Relaxed crystal structures

Rh8P3 (Pm-3m), relaxed in r2SCAN:
{"group": "Pm-3m", "cell": {"a": 5.438}, "sites": [["Rh", "8g", 0.2492, 0.2492, 0.2492], ["P", "3c", 0, 0.5, 0.5]]}

Rh3Zn (Pm-3m), relaxed in r2SCAN:
{"group": "Pm-3m", "cell": {"a": 3.793}, "sites": [["Zn", "1a", 0, 0, 0], ["Rh", "3c", 0, 0.5, 0.5]]}

Rh3Zn (Pm-3m), relaxed in PBE:
{"group": "Pm-3m", "cell": {"a": 3.828}, "sites": [["Zn", "1a", 0, 0, 0], ["Rh", "3c", 0, 0.5, 0.5]]}

Ba8Rh7 (Pm-3m), relaxed in r2SCAN:
{"group": "Pm-3m", "cell": {"a": 7.505}, "sites": [["Ba", "8g", 0.2526, 0.2526, 0.2526], ["Rh", "1b", 0.5, 0.5, 0.5], ["Rh", "3c", 0, 0.5, 0.5], ["Rh", "3d", 0.5, 0, 0]]}

Rh3Al (Pm-3m), relaxed in r2SCAN:
{"group": "Pm-3m", "cell": {"a": 3.796}, "sites": [["Al", "1a", 0, 0, 0], ["Rh", "3c", 0, 0.5, 0.5]]}

MoRh3 (Pm-3m), relaxed in r2SCAN:
{"group": "Pm-3m", "cell": {"a": 3.83}, "sites": [["Mo", "1a", 0, 0, 0], ["Rh", "3c", 0, 0.5, 0.5]]}

Rh3Ge (Pm-3m), relaxed in PBE:
{"group": "Pm-3m", "cell": {"a": 3.844}, "sites": [["Ge", "1a", 0, 0, 0], ["Rh", "3c", 0, 0.5, 0.5]]}

MgRh3 (I4/mmm), relaxed in r2SCAN:
{"group": "I4/mmm", "cell": {"a": 3.836, "c": 7.693}, "sites": [["Mg", "2a", 0, 0, 0], ["Rh", "2b", 0, 0, 0.5], ["Rh", "4d", 0, 0.5, 0.25]]}
